Relaxed structures from a DFT study of C on Se's site beside a vacancy of Se across the layer in free-standing monolayer 2H-WSe2

They can include metastable forms and reference structures, such as a clean host or a free molecule. Learned potentials proposed many of the starting structures, and made any amorphous part.

A slab (CSe70W36, charge +2), relaxed in r2SCAN+rVV10:
107
Lattice="19.7951 0 0 -9.8975 17.143 0 0 0 19" pbc="T T F"
Se 3.297 1.912 7.784
Se 6.609 1.911 7.814
Se 9.9 1.905 7.823
Se 13.19 1.902 7.83
Se 16.498 1.889 7.796
Se 1.655 4.757 7.784
Se 4.973 4.775 7.818
Se 8.265 4.767 7.818
Se 11.553 4.765 7.824
Se 14.85 4.753 7.835
Se -3.294 7.593 7.832
Se 0 7.602 7.828
Se 3.31 7.625 7.814
Se 6.612 7.63 7.818
Se 9.909 7.625 7.821
Se 13.204 7.62 7.828
Se -4.95 10.475 7.829
Se -1.654 10.464 7.832
Se 1.646 10.469 7.827
Se 4.951 10.478 7.823
Se 8.254 10.479 7.824
Se 11.552 10.481 7.828
Se -3.312 13.335 7.832
Se -0.007 13.329 7.828
Se 3.293 13.329 7.827
Se 6.594 13.328 7.83
Se 9.892 13.341 7.835
Se -6.618 13.351 7.832
Se -4.963 16.198 7.827
Se -1.657 16.191 7.827
Se 1.643 16.186 7.827
Se 4.952 16.192 7.845
Se 8.236 16.2 7.796
Se -1.617 4.655 7.863
Se -8.324 16.272 7.864
W 3.294 0.039 9.492
W 6.588 0.013 9.489
W 9.893 0.002 9.492
W 13.184 0 9.497
W 16.531 0.02 9.503
W 19.646 0.003 9.521
W 18.075 2.727 9.52
W 14.845 2.847 9.498
W 1.741 2.91 9.459
W 4.957 2.862 9.475
W 8.252 2.861 9.488
W 11.545 2.861 9.493
W -3.278 5.684 9.498
W 0.032 5.689 9.492
W 3.308 5.719 9.475
W 6.617 5.725 9.483
W 9.906 5.722 9.49
W 13.2 5.713 9.495
W -4.943 8.566 9.496
W -1.649 8.55 9.496
W 1.656 8.556 9.489
W 4.955 8.572 9.487
W 8.259 8.574 9.49
W 11.552 8.574 9.494
W -6.599 11.436 9.496
W -3.304 11.425 9.496
W -0.004 11.422 9.494
W 3.299 11.423 9.492
W 6.601 11.424 9.493
W 9.899 11.432 9.495
W -8.264 14.318 9.498
W -4.967 14.296 9.496
W -1.657 14.285 9.494
W 1.644 14.282 9.495
W 4.942 14.274 9.497
W 8.239 14.289 9.498
C 0.084 1.952 9.747
Se -1.614 4.669 11.139
Se 4.966 4.771 11.138
Se -8.31 16.267 11.139
Se 3.278 1.937 11.171
Se 6.598 1.917 11.156
Se 9.894 1.907 11.159
Se 13.184 1.903 11.162
Se 16.489 1.893 11.216
Se 1.667 4.727 11.172
Se 8.258 4.767 11.155
Se 11.548 4.766 11.161
Se 14.848 4.756 11.16
Se -3.295 7.595 11.162
Se 0.008 7.6 11.157
Se 3.31 7.612 11.156
Se 6.608 7.625 11.155
Se 9.905 7.623 11.161
Se 13.201 7.62 11.162
Se -4.95 10.475 11.163
Se -1.653 10.464 11.159
Se 1.648 10.465 11.157
Se 4.949 10.471 11.159
Se 8.252 10.475 11.161
Se 11.551 10.479 11.162
Se -6.616 13.349 11.162
Se -3.311 13.336 11.159
Se -0.007 13.329 11.161
Se 3.29 13.326 11.163
Se 6.591 13.322 11.162
Se 9.894 13.337 11.16
Se -4.961 16.206 11.157
Se -1.66 16.195 11.157
Se 1.639 16.186 11.163
Se 4.948 16.19 11.153
Se 8.234 16.19 11.216

A slab (CSe70W36, charge +2, net moment 2 μB), relaxed in r2SCAN+rVV10:
107
Lattice="19.7951 0 0 -9.8975 17.143 0 0 0 19" pbc="T T F"
Se 3.232 1.913 7.838
Se 6.581 1.907 7.829
Se 9.897 1.907 7.83
Se 13.214 1.907 7.829
Se 16.563 1.91 7.838
Se -1.626 4.736 7.811
Se 1.629 4.741 7.805
Se 4.941 4.763 7.834
Se 8.249 4.757 7.829
Se 11.548 4.756 7.829
Se 14.856 4.761 7.836
Se -3.297 7.615 7.828
Se -0.001 7.606 7.845
Se 3.299 7.617 7.828
Se 6.595 7.617 7.826
Se 9.898 7.617 7.824
Se 13.202 7.617 7.827
Se -4.948 10.479 7.828
Se -1.647 10.477 7.834
Se 1.647 10.476 7.833
Se 4.947 10.479 7.828
Se 8.247 10.471 7.825
Se 11.549 10.47 7.825
Se -6.602 13.336 7.827
Se -3.306 13.337 7.834
Se -0.001 13.339 7.834
Se 3.304 13.337 7.833
Se 6.601 13.334 7.827
Se 9.897 13.329 7.825
Se -8.269 16.219 7.812
Se -4.964 16.202 7.833
Se -1.655 16.196 7.838
Se 1.654 16.195 7.838
Se 4.963 16.202 7.835
Se 8.263 16.214 7.806
W 3.268 0.001 9.501
W 6.585 0.009 9.5
W 9.898 0.009 9.5
W 13.207 0.01 9.5
W 16.531 -0.002 9.501
W 14.871 2.847 9.494
W -1.619 2.893 9.511
W 1.619 2.903 9.509
W 4.924 2.851 9.493
W 8.24 2.852 9.497
W 11.556 2.851 9.498
W -3.275 5.709 9.493
W 0.004 5.673 9.501
W 3.278 5.71 9.491
W 6.599 5.714 9.494
W 9.899 5.717 9.495
W 13.197 5.713 9.494
W -4.946 8.573 9.496
W -1.658 8.569 9.5
W 1.657 8.569 9.499
W 4.948 8.574 9.496
W 8.248 8.566 9.493
W 11.548 8.565 9.493
W -3.3 11.428 9.499
W 0 11.434 9.501
W 3.299 11.429 9.498
W 6.6 11.427 9.494
W 9.898 11.425 9.49
W 13.195 11.429 9.494
W -8.254 14.299 9.485
W -4.96 14.296 9.498
W -1.655 14.287 9.501
W 1.653 14.286 9.501
W 4.959 14.294 9.498
W 8.251 14.299 9.485
W 9.888 17.121 9.491
C 0.007 1.867 9.99
Se 9.896 13.334 11.149
Se 3.233 1.92 11.164
Se 6.579 1.912 11.166
Se 9.897 1.91 11.167
Se 13.215 1.911 11.167
Se 16.562 1.916 11.165
Se -1.636 4.726 11.191
Se 1.641 4.729 11.195
Se 4.94 4.763 11.152
Se 8.249 4.76 11.161
Se 11.548 4.759 11.162
Se 14.856 4.761 11.152
Se -3.301 7.612 11.165
Se 0 7.606 11.156
Se 3.302 7.613 11.164
Se 6.597 7.617 11.162
Se 9.898 7.619 11.163
Se 13.2 7.617 11.162
Se -4.952 10.479 11.165
Se -1.649 10.476 11.167
Se 1.649 10.476 11.167
Se 4.951 10.478 11.164
Se 8.25 10.473 11.16
Se 11.546 10.472 11.159
Se -6.612 13.339 11.16
Se -3.309 13.336 11.165
Se -0.001 13.339 11.169
Se 3.308 13.336 11.165
Se 6.61 13.337 11.159
Se -8.292 16.217 11.177
Se -4.966 16.199 11.166
Se -1.655 16.197 11.164
Se 1.654 16.195 11.165
Se 4.965 16.199 11.164
Se 8.289 16.213 11.182

A slab (CSe70W36), relaxed in r2SCAN+rVV10:
107
Lattice="19.7951 0 0 -9.8975 17.143 0 0 0 19" pbc="T T F"
Se 3.25 1.904 7.827
Se 6.588 1.902 7.83
Se 9.897 1.902 7.838
Se 13.207 1.902 7.829
Se 16.546 1.904 7.824
Se -1.625 4.718 7.825
Se 1.625 4.718 7.827
Se 4.94 4.756 7.837
Se 8.246 4.758 7.83
Se 11.549 4.758 7.829
Se 14.854 4.756 7.834
Se -3.292 7.61 7.829
Se 0 7.596 7.844
Se 3.293 7.61 7.83
Se 6.595 7.618 7.83
Se 9.897 7.618 7.832
Se 13.2 7.618 7.83
Se -4.948 10.476 7.838
Se -1.648 10.47 7.84
Se 1.648 10.47 7.84
Se 4.948 10.476 7.838
Se 8.246 10.478 7.83
Se 11.549 10.479 7.83
Se -6.601 13.342 7.83
Se -3.303 13.336 7.84
Se 0 13.332 7.843
Se 3.303 13.336 7.839
Se 6.602 13.342 7.829
Se 9.898 13.342 7.836
Se -8.272 16.232 7.826
Se -4.967 16.201 7.845
Se -1.655 16.191 7.84
Se 1.654 16.191 7.839
Se 4.967 16.2 7.843
Se 8.273 16.232 7.826
W 0.001 0.034 9.505
W 3.266 0.018 9.505
W 6.591 0.006 9.502
W 13.204 0.006 9.501
W 16.529 0.018 9.503
W -1.617 2.837 9.504
W 1.619 2.838 9.506
W 4.931 2.842 9.491
W 14.864 2.842 9.488
W 8.239 2.855 9.498
W 11.557 2.855 9.497
W -3.278 5.705 9.489
W -0.001 5.675 9.504
W 3.278 5.705 9.49
W 6.598 5.713 9.494
W 9.898 5.71 9.495
W 13.197 5.713 9.493
W -4.943 8.563 9.497
W -1.652 8.56 9.502
W 1.652 8.56 9.502
W 4.943 8.563 9.498
W 8.245 8.572 9.495
W 11.55 8.572 9.495
W -6.602 11.436 9.497
W -3.298 11.428 9.502
W 0 11.423 9.505
W 3.298 11.428 9.502
W 6.602 11.436 9.497
W 9.898 11.429 9.493
W -8.244 14.307 9.49
W -4.959 14.288 9.502
W -1.653 14.287 9.505
W 1.654 14.287 9.505
W 4.959 14.288 9.501
W 8.244 14.307 9.489
W 0 17.141 9.502
C 0.001 1.903 10.128
Se 4.939 4.755 11.147
Se 14.856 4.755 11.145
Se 9.897 13.344 11.146
Se 3.243 1.923 11.176
Se 6.584 1.909 11.166
Se 9.898 1.907 11.16
Se 13.212 1.909 11.164
Se 16.553 1.923 11.173
Se -1.639 4.701 11.173
Se 1.637 4.703 11.175
Se 8.246 4.761 11.161
Se 11.55 4.761 11.16
Se -3.296 7.602 11.165
Se 0 7.597 11.161
Se 3.296 7.603 11.166
Se 6.597 7.616 11.161
Se 9.898 7.618 11.157
Se 13.198 7.615 11.16
Se -4.952 10.473 11.16
Se -1.651 10.468 11.167
Se 1.651 10.468 11.167
Se 4.952 10.474 11.16
Se 8.249 10.478 11.16
Se 11.546 10.478 11.16
Se -6.61 13.342 11.166
Se -3.306 13.335 11.167
Se 0 13.332 11.167
Se 3.306 13.335 11.167
Se 6.61 13.343 11.165
Se -8.293 16.229 11.175
Se -4.967 16.2 11.161
Se -1.655 16.194 11.168
Se 1.655 16.194 11.167
Se 4.967 16.2 11.16
Se 8.292 16.229 11.174

A slab (CSe70W36, net moment 2 μB), relaxed in r2SCAN+rVV10:
107
Lattice="19.7951 0 0 -9.8975 17.143 0 0 0 19" pbc="T T F"
Se 6.577 1.913 7.827
Se 9.899 1.905 7.823
Se 13.217 1.9 7.818
Se 16.575 1.89 7.826
Se -1.598 4.7 7.826
Se 14.874 4.746 7.825
Se 1.638 4.773 7.788
Se 4.943 4.767 7.829
Se 8.25 4.759 7.821
Se 11.559 4.756 7.817
Se -3.285 7.604 7.818
Se 0 7.61 7.833
Se 3.299 7.627 7.82
Se 6.6 7.62 7.819
Se 9.904 7.615 7.818
Se 13.208 7.612 7.817
Se -4.949 10.475 7.823
Se -1.652 10.476 7.825
Se 1.645 10.478 7.824
Se 4.945 10.478 7.822
Se 8.248 10.474 7.819
Se 11.55 10.476 7.82
Se -6.617 13.348 7.827
Se -3.311 13.339 7.827
Se -0.007 13.337 7.826
Se 3.296 13.336 7.824
Se 6.592 13.329 7.82
Se 9.89 13.337 7.829
Se -4.965 16.2 7.826
Se -1.661 16.198 7.827
Se 1.648 16.193 7.825
Se 4.956 16.195 7.834
Se 8.233 16.195 7.788
Se 3.217 1.93 7.851
Se -8.312 16.25 7.852
W 3.294 0.003 9.502
W 6.582 0.009 9.492
W 9.895 0.002 9.488
W 13.198 0.003 9.489
W -1.567 2.808 9.493
W 14.878 2.832 9.48
W 4.927 2.864 9.495
W 8.243 2.856 9.487
W 11.562 2.853 9.484
W 1.63 2.971 9.531
W -3.262 5.698 9.48
W 0.027 5.694 9.497
W 3.295 5.728 9.486
W 6.602 5.717 9.486
W 9.906 5.709 9.482
W 13.211 5.706 9.48
W -4.938 8.561 9.484
W -1.652 8.568 9.489
W 1.652 8.574 9.491
W 4.95 8.574 9.486
W 8.252 8.569 9.483
W 11.555 8.567 9.482
W -6.6 11.433 9.487
W -3.303 11.43 9.488
W -0.004 11.43 9.49
W 3.295 11.431 9.489
W 6.597 11.426 9.486
W 9.897 11.425 9.485
W -4.965 14.295 9.492
W -1.658 14.291 9.489
W 1.646 14.288 9.49
W 4.947 14.282 9.491
W 8.234 14.283 9.486
W 11.529 14.302 9.495
W 6.629 17.129 9.497
W 9.787 17.105 9.531
C 0.099 1.849 10.029
Se 9.902 1.909 11.148
Se 16.572 1.908 11.15
Se -1.615 4.693 11.149
Se 14.871 4.748 11.134
Se 8.254 4.762 11.148
Se 11.56 4.758 11.146
Se 6.603 7.621 11.15
Se 9.905 7.615 11.146
Se 13.206 7.61 11.146
Se -4.95 10.47 11.148
Se 8.249 10.472 11.15
Se 11.55 10.471 11.148
Se 3.248 1.909 11.169
Se 6.584 1.916 11.156
Se 13.217 1.906 11.152
Se 1.658 4.781 11.212
Se 4.949 4.771 11.151
Se -3.29 7.6 11.152
Se 0 7.616 11.152
Se 3.304 7.629 11.156
Se -1.654 10.476 11.153
Se 1.646 10.479 11.155
Se 4.948 10.477 11.151
Se -6.615 13.341 11.156
Se -3.31 13.337 11.152
Se -0.007 13.337 11.153
Se 3.295 13.334 11.155
Se 6.592 13.325 11.156
Se 9.889 13.329 11.151
Se -8.278 16.233 11.169
Se -4.958 16.196 11.163
Se -1.658 16.198 11.152
Se 1.647 16.194 11.154
Se 4.951 16.192 11.153
Se 8.236 16.173 11.212

A slab (CSe70W36, charge +1, net moment 1 μB), relaxed in r2SCAN+rVV10:
107
Lattice="19.7951 0 0 -9.8975 17.143 0 0 0 19" pbc="T T F"
Se 3.268 1.905 7.819
Se 6.595 1.906 7.83
Se 9.898 1.904 7.834
Se 13.199 1.901 7.83
Se 16.524 1.898 7.814
Se -1.619 4.696 7.839
Se 1.635 4.733 7.82
Se 4.953 4.764 7.831
Se 8.253 4.761 7.83
Se 11.549 4.761 7.83
Se 14.852 4.756 7.837
Se -3.293 7.604 7.835
Se 0 7.601 7.841
Se 3.299 7.615 7.83
Se 6.601 7.623 7.83
Se 9.902 7.621 7.83
Se 13.202 7.619 7.832
Se -4.947 10.476 7.837
Se -1.651 10.468 7.842
Se 1.646 10.471 7.839
Se 4.948 10.477 7.834
Se 8.249 10.478 7.83
Se 11.55 10.48 7.832
Se -6.608 13.345 7.836
Se -3.307 13.336 7.842
Se -0.003 13.331 7.841
Se 3.298 13.333 7.837
Se 6.597 13.337 7.83
Se 9.896 13.342 7.838
Se -8.289 16.249 7.84
Se -4.964 16.199 7.842
Se -1.656 16.19 7.84
Se 1.648 16.189 7.837
Se 4.961 16.197 7.845
Se 8.257 16.218 7.814
W 3.28 0.024 9.507
W 6.59 0.008 9.502
W 9.895 0.001 9.502
W 13.196 0.003 9.501
W 16.531 0.02 9.501
W 19.747 0.019 9.51
W 14.856 2.844 9.492
W 18.138 2.804 9.509
W 1.668 2.866 9.503
W 4.938 2.854 9.49
W 8.246 2.857 9.498
W 11.551 2.857 9.498
W -3.275 5.695 9.496
W 0.011 5.685 9.506
W 3.292 5.706 9.49
W 6.604 5.717 9.494
W 9.9 5.717 9.496
W 13.198 5.713 9.496
W -4.943 8.567 9.501
W -1.651 8.555 9.504
W 1.652 8.559 9.502
W 4.948 8.569 9.498
W 8.252 8.572 9.496
W 11.55 8.573 9.498
W -6.599 11.434 9.501
W -3.301 11.427 9.505
W -0.002 11.425 9.506
W 3.299 11.426 9.502
W 6.601 11.432 9.498
W 9.897 11.43 9.496
W -8.251 14.316 9.496
W -4.963 14.292 9.505
W -1.654 14.285 9.506
W 1.649 14.286 9.505
W 4.952 14.283 9.501
W 8.242 14.301 9.492
C 0.041 1.929 10.024
Se 3.261 1.927 11.184
Se 6.589 1.913 11.165
Se 9.898 1.908 11.165
Se 13.202 1.906 11.165
Se 16.529 1.914 11.186
Se -1.628 4.691 11.166
Se 1.65 4.717 11.184
Se 4.951 4.763 11.151
Se 8.251 4.763 11.162
Se 11.549 4.763 11.163
Se 14.853 4.754 11.152
Se -3.297 7.598 11.167
Se 0.003 7.602 11.167
Se 3.302 7.606 11.165
Se 6.602 7.621 11.162
Se 9.901 7.621 11.163
Se 13.199 7.617 11.164
Se -4.951 10.474 11.167
Se -1.652 10.467 11.169
Se 1.65 10.469 11.168
Se 4.952 10.474 11.164
Se 8.25 10.477 11.163
Se 11.547 10.479 11.164
Se -6.614 13.344 11.168
Se -3.308 13.335 11.169
Se -0.002 13.332 11.171
Se 3.3 13.332 11.169
Se 6.603 13.337 11.165
Se 9.895 13.342 11.152
Se -8.298 16.244 11.167
Se -4.962 16.201 11.167
Se -1.655 16.194 11.168
Se 1.65 16.192 11.169
Se 4.963 16.198 11.158
Se 8.273 16.215 11.186

A slab (CSe70W36, charge +1, net moment 3 μB), relaxed in r2SCAN+rVV10:
107
Lattice="19.7951 0 0 -9.8975 17.143 0 0 0 19" pbc="T T F"
Se 3.276 1.906 7.824
Se 6.598 1.908 7.832
Se 9.899 1.902 7.824
Se 13.2 1.901 7.825
Se 16.524 1.884 7.801
Se -1.623 4.689 7.838
Se 1.639 4.739 7.825
Se 4.945 4.759 7.841
Se 8.248 4.761 7.827
Se 11.547 4.758 7.821
Se 14.852 4.752 7.826
Se -3.297 7.601 7.821
Se -0.003 7.612 7.828
Se 3.302 7.616 7.832
Se 6.598 7.619 7.827
Se 9.897 7.618 7.819
Se 13.197 7.616 7.819
Se -4.953 10.473 7.817
Se -1.653 10.47 7.824
Se 1.649 10.471 7.828
Se 4.948 10.478 7.824
Se 8.245 10.476 7.821
Se 11.545 10.477 7.819
Se -6.613 13.344 7.82
Se -3.305 13.332 7.824
Se -0.002 13.331 7.824
Se 3.298 13.333 7.828
Se 6.598 13.337 7.824
Se 9.892 13.342 7.824
Se -8.296 16.249 7.836
Se -4.955 16.191 7.827
Se -1.654 16.191 7.828
Se 1.649 16.189 7.828
Se 4.953 16.192 7.836
Se 8.244 16.225 7.8
W 3.298 0.002 9.498
W 6.593 0.002 9.495
W 9.897 0 9.492
W 13.196 0.001 9.495
W 16.511 0.008 9.501
W 19.724 0.009 9.503
W 4.951 2.85 9.504
W 14.858 2.842 9.487
W 18.115 2.791 9.507
W 1.75 2.912 9.546
W 8.255 2.855 9.494
W 11.548 2.855 9.49
W -3.289 5.694 9.489
W 0.001 5.711 9.499
W 3.294 5.718 9.505
W 6.6 5.714 9.496
W 9.9 5.716 9.489
W 13.198 5.71 9.485
W -4.946 8.567 9.484
W -1.654 8.561 9.489
W 1.649 8.564 9.495
W 4.951 8.577 9.494
W 8.252 8.572 9.488
W 11.545 8.57 9.484
W -6.601 11.433 9.484
W -3.307 11.424 9.486
W -0.003 11.426 9.49
W 3.3 11.427 9.492
W 6.598 11.43 9.489
W 9.894 11.431 9.484
W -8.26 14.305 9.487
W -4.96 14.286 9.488
W -1.652 14.283 9.49
W 1.646 14.283 9.493
W 4.95 14.284 9.494
W 8.242 14.304 9.485
C 0.052 1.936 9.864
Se 14.848 4.755 11.147
Se 13.197 7.618 11.149
Se 11.546 10.477 11.148
Se 9.893 13.338 11.146
Se 3.304 1.883 11.2
Se 6.609 1.904 11.163
Se 9.903 1.903 11.16
Se 13.2 1.907 11.157
Se 16.519 1.906 11.188
Se -1.629 4.706 11.159
Se 1.633 4.775 11.2
Se 4.954 4.764 11.165
Se 8.255 4.762 11.158
Se 11.549 4.762 11.154
Se -3.302 7.603 11.153
Se -0.008 7.619 11.16
Se 3.304 7.627 11.163
Se 6.603 7.624 11.158
Se 9.901 7.62 11.155
Se -4.955 10.473 11.151
Se -1.657 10.472 11.152
Se 1.647 10.475 11.156
Se 4.951 10.481 11.159
Se 8.25 10.478 11.154
Se -6.614 13.339 11.152
Se -3.306 13.329 11.152
Se -0.005 13.33 11.158
Se 3.297 13.332 11.159
Se 6.603 13.335 11.156
Se -8.288 16.237 11.157
Se -4.953 16.182 11.159
Se -1.652 16.187 11.156
Se 1.648 16.188 11.159
Se 4.949 16.19 11.159
Se 8.263 16.211 11.186

A slab (CSe70W36), relaxed in HSE06:
107
Lattice="19.7233 0 0 -9.8616 17.0809 0 0 0 19" pbc="T T F"
Se 3.24 1.897 7.829
Se 6.564 1.895 7.834
Se 9.862 1.896 7.843
Se 13.159 1.895 7.834
Se 16.484 1.897 7.829
Se -1.62 4.703 7.829
Se 1.62 4.703 7.829
Se 4.923 4.74 7.84
Se 8.216 4.741 7.834
Se 11.507 4.741 7.834
Se 14.8 4.74 7.839
Se -3.28 7.583 7.834
Se 0 7.569 7.849
Se 3.28 7.583 7.834
Se 6.571 7.591 7.834
Se 9.862 7.591 7.836
Se 13.152 7.591 7.834
Se -4.93 10.438 7.843
Se -1.642 10.433 7.844
Se 1.642 10.433 7.844
Se 4.93 10.438 7.843
Se 8.216 10.441 7.834
Se 11.507 10.441 7.834
Se -6.577 13.294 7.834
Se -3.291 13.288 7.844
Se 0 13.285 7.848
Se 3.291 13.288 7.844
Se 6.578 13.294 7.834
Se 9.862 13.294 7.839
Se -4.95 16.142 7.849
Se -1.648 16.133 7.844
Se 1.648 16.133 7.844
Se 4.95 16.142 7.849
Se -8.241 16.173 7.829
Se 8.241 16.172 7.829
W 0 0.039 9.505
W 3.253 0.019 9.505
W 6.567 0.006 9.503
W 9.862 -0.002 9.504
W 13.156 0.006 9.503
W 16.47 0.019 9.505
W -1.609 2.826 9.505
W 1.609 2.826 9.506
W 4.913 2.833 9.491
W 8.209 2.845 9.498
W 11.515 2.845 9.498
W 14.811 2.833 9.491
W -3.267 5.684 9.491
W 0 5.654 9.505
W 3.267 5.684 9.491
W 6.574 5.692 9.494
W 9.862 5.69 9.495
W 13.15 5.693 9.494
W -4.926 8.532 9.498
W -1.646 8.53 9.503
W 1.646 8.53 9.503
W 4.926 8.532 9.498
W 8.215 8.542 9.495
W 11.508 8.542 9.495
W -6.578 11.395 9.498
W -3.286 11.387 9.504
W 0 11.382 9.506
W 3.286 11.387 9.504
W 6.578 11.395 9.498
W 9.862 11.388 9.494
W -4.941 14.237 9.503
W -1.647 14.236 9.506
W 1.648 14.236 9.506
W 4.941 14.237 9.503
W -8.216 14.256 9.491
W 8.216 14.255 9.491
C 0 1.897 10.148
Se 4.921 4.739 11.144
Se 14.802 4.738 11.144
Se 9.862 13.296 11.144
Se 3.232 1.918 11.171
Se 6.56 1.903 11.162
Se 9.862 1.901 11.158
Se 13.164 1.903 11.162
Se 16.492 1.918 11.171
Se -1.634 4.685 11.171
Se 1.634 4.686 11.171
Se 8.215 4.744 11.157
Se 11.508 4.744 11.157
Se -3.284 7.575 11.162
Se 0 7.57 11.158
Se 3.284 7.575 11.162
Se 6.573 7.589 11.157
Se 9.862 7.591 11.154
Se 13.15 7.588 11.157
Se -4.934 10.436 11.158
Se -1.645 10.431 11.165
Se 1.645 10.431 11.165
Se 4.934 10.436 11.158
Se 8.219 10.44 11.157
Se 11.504 10.44 11.157
Se -6.586 13.295 11.162
Se -3.294 13.287 11.165
Se 0 13.285 11.165
Se 3.294 13.287 11.165
Se 6.587 13.295 11.162
Se -4.949 16.142 11.158
Se -1.649 16.136 11.165
Se 1.649 16.136 11.165
Se 4.949 16.142 11.158
Se -8.264 16.169 11.171
Se 8.264 16.169 11.171

A slab (CSe70W36, charge -1, net moment 1 μB), relaxed in r2SCAN+rVV10:
107
Lattice="19.7951 0 0 -9.8975 17.143 0 0 0 19" pbc="T T F"
Se 3.229 1.889 7.81
Se 6.581 1.896 7.811
Se 9.899 1.902 7.822
Se 13.218 1.906 7.82
Se 16.571 1.924 7.83
Se -1.629 4.745 7.808
Se 1.601 4.713 7.809
Se 4.928 4.749 7.815
Se 8.242 4.755 7.813
Se 11.552 4.758 7.819
Se 14.861 4.758 7.834
Se -3.293 7.618 7.822
Se -0.003 7.606 7.833
Se 3.285 7.608 7.812
Se 6.591 7.616 7.814
Se 9.897 7.617 7.821
Se 13.202 7.618 7.823
Se -4.945 10.477 7.83
Se -1.647 10.474 7.829
Se 1.649 10.474 7.825
Se 4.948 10.476 7.824
Se 8.248 10.48 7.821
Se 11.55 10.479 7.824
Se -6.596 13.337 7.823
Se -3.299 13.335 7.829
Se 0.003 13.334 7.828
Se 3.307 13.338 7.824
Se 6.611 13.347 7.822
Se 9.902 13.346 7.837
Se -8.256 16.214 7.812
Se -4.963 16.193 7.833
Se -1.651 16.189 7.823
Se 1.659 16.193 7.823
Se 4.974 16.203 7.83
Se 8.301 16.238 7.831
W 3.274 0 9.494
W 6.594 0.001 9.486
W 13.207 0.006 9.487
W 16.526 0.015 9.494
W 1.566 2.814 9.472
W 4.919 2.836 9.468
W 14.87 2.845 9.488
W -1.622 2.897 9.52
W 8.234 2.851 9.478
W 11.557 2.853 9.483
W -3.279 5.722 9.487
W -0.011 5.692 9.494
W 3.268 5.699 9.468
W 6.589 5.707 9.473
W 9.894 5.707 9.479
W 13.199 5.714 9.485
W -4.943 8.568 9.49
W -1.651 8.569 9.494
W 1.65 8.565 9.487
W 4.938 8.56 9.48
W 8.242 8.569 9.48
W 11.55 8.571 9.485
W -6.597 11.432 9.491
W -3.294 11.43 9.493
W 0.003 11.427 9.492
W 3.299 11.43 9.486
W 6.601 11.435 9.485
W 9.899 11.427 9.488
W -8.23 14.296 9.49
W -4.951 14.283 9.494
W -1.648 14.287 9.491
W 1.656 14.288 9.488
W 4.96 14.289 9.488
W 8.249 14.307 9.492
W -9.854 17.131 9.528
W 0.002 17.14 9.485
C -0.036 1.877 10.118
Se 3.223 1.919 11.143
Se 6.574 1.908 11.144
Se 9.894 1.907 11.141
Se 1.627 4.688 11.144
Se 4.927 4.748 11.122
Se 8.237 4.757 11.14
Se 11.547 4.758 11.145
Se 14.856 4.757 11.141
Se 3.291 7.595 11.146
Se 6.59 7.609 11.14
Se 9.893 7.614 11.142
Se 4.949 10.469 11.143
Se 8.246 10.474 11.147
Se 9.9 13.34 11.145
Se 1.657 16.195 11.149
Se 4.968 16.201 11.147
Se 13.212 1.908 11.152
Se 16.547 1.907 11.173
Se -1.644 4.742 11.187
Se -3.296 7.616 11.16
Se 0.003 7.608 11.152
Se 13.197 7.616 11.151
Se -4.947 10.475 11.153
Se -1.646 10.475 11.158
Se 1.654 10.472 11.152
Se 11.547 10.474 11.152
Se -6.597 13.334 11.161
Se -3.297 13.336 11.157
Se 0.006 13.336 11.152
Se 3.308 13.336 11.15
Se 6.608 13.341 11.155
Se -8.256 16.201 11.192
Se -4.956 16.198 11.151
Se -1.65 16.195 11.151
Se 8.27 16.226 11.179

A slab (CSe70W36, charge -1, net moment 1 μB), relaxed in HSE06:
107
Lattice="19.7233 0 0 -9.8616 17.0809 0 0 0 19" pbc="T T F"
Se 3.22 1.88 7.813
Se 6.557 1.891 7.815
Se 9.862 1.897 7.825
Se 13.169 1.901 7.824
Se 16.506 1.92 7.834
Se -1.626 4.729 7.814
Se 1.595 4.693 7.814
Se 4.91 4.733 7.817
Se 8.212 4.739 7.816
Se 11.51 4.742 7.822
Se 14.806 4.742 7.838
Se -3.282 7.591 7.826
Se -0.004 7.577 7.836
Se 3.272 7.579 7.815
Se 6.567 7.589 7.815
Se 9.861 7.591 7.822
Se 13.153 7.591 7.825
Se -4.927 10.44 7.832
Se -1.641 10.437 7.831
Se 1.643 10.436 7.826
Se 4.931 10.439 7.825
Se 8.218 10.443 7.821
Se 11.508 10.442 7.825
Se -6.571 13.29 7.825
Se -3.287 13.287 7.831
Se 0.003 13.286 7.83
Se 3.295 13.291 7.825
Se 6.587 13.3 7.823
Se 9.867 13.298 7.837
Se -4.945 16.135 7.836
Se -1.646 16.132 7.826
Se 1.653 16.136 7.825
Se 4.956 16.146 7.832
Se -8.222 16.155 7.813
Se 8.273 16.181 7.833
W 0.049 0 9.525
W 3.263 0.001 9.495
W 6.57 0.002 9.485
W 9.863 -0.001 9.484
W 13.159 0.007 9.486
W 16.465 0.017 9.494
W 1.559 2.796 9.474
W 4.901 2.828 9.468
W 8.204 2.843 9.478
W 11.513 2.845 9.483
W 14.813 2.837 9.49
W -1.622 2.889 9.528
W -3.27 5.703 9.489
W -0.011 5.671 9.495
W 3.256 5.677 9.468
W 6.565 5.688 9.472
W 9.858 5.688 9.478
W 13.149 5.695 9.485
W -4.926 8.539 9.489
W -1.646 8.54 9.493
W 1.644 8.535 9.485
W 4.92 8.529 9.477
W 8.211 8.539 9.478
W 11.507 8.541 9.483
W -6.574 11.392 9.488
W -3.283 11.39 9.491
W 0.003 11.386 9.489
W 3.287 11.389 9.484
W 6.577 11.395 9.482
W 9.863 11.387 9.485
W -8.201 14.245 9.487
W -4.932 14.232 9.492
W -1.643 14.236 9.489
W 1.65 14.238 9.486
W 4.942 14.239 9.486
W 8.221 14.257 9.489
C -0.042 1.874 10.142
Se 3.212 1.915 11.141
Se 6.55 1.902 11.14
Se 9.857 1.901 11.138
Se 13.161 1.901 11.149
Se 1.621 4.67 11.14
Se 4.91 4.732 11.119
Se 8.207 4.741 11.135
Se 11.503 4.743 11.142
Se 14.8 4.743 11.139
Se 0.003 7.581 11.147
Se 3.279 7.568 11.14
Se 6.566 7.583 11.135
Se 9.856 7.588 11.137
Se 13.148 7.591 11.146
Se -4.93 10.439 11.148
Se 1.648 10.435 11.146
Se 4.932 10.433 11.137
Se 8.216 10.437 11.141
Se 11.504 10.438 11.146
Se 0.006 13.288 11.147
Se 3.296 13.288 11.145
Se 6.585 13.294 11.148
Se 9.864 13.293 11.138
Se -4.938 16.139 11.148
Se -1.644 16.137 11.147
Se 1.651 16.137 11.145
Se 4.95 16.142 11.142
Se 16.479 1.899 11.173
Se -1.641 4.733 11.187
Se -3.286 7.592 11.156
Se -1.64 10.439 11.152
Se -6.573 13.286 11.155
Se -3.285 13.288 11.152
Se -8.228 16.14 11.186
Se 8.242 16.169 11.171
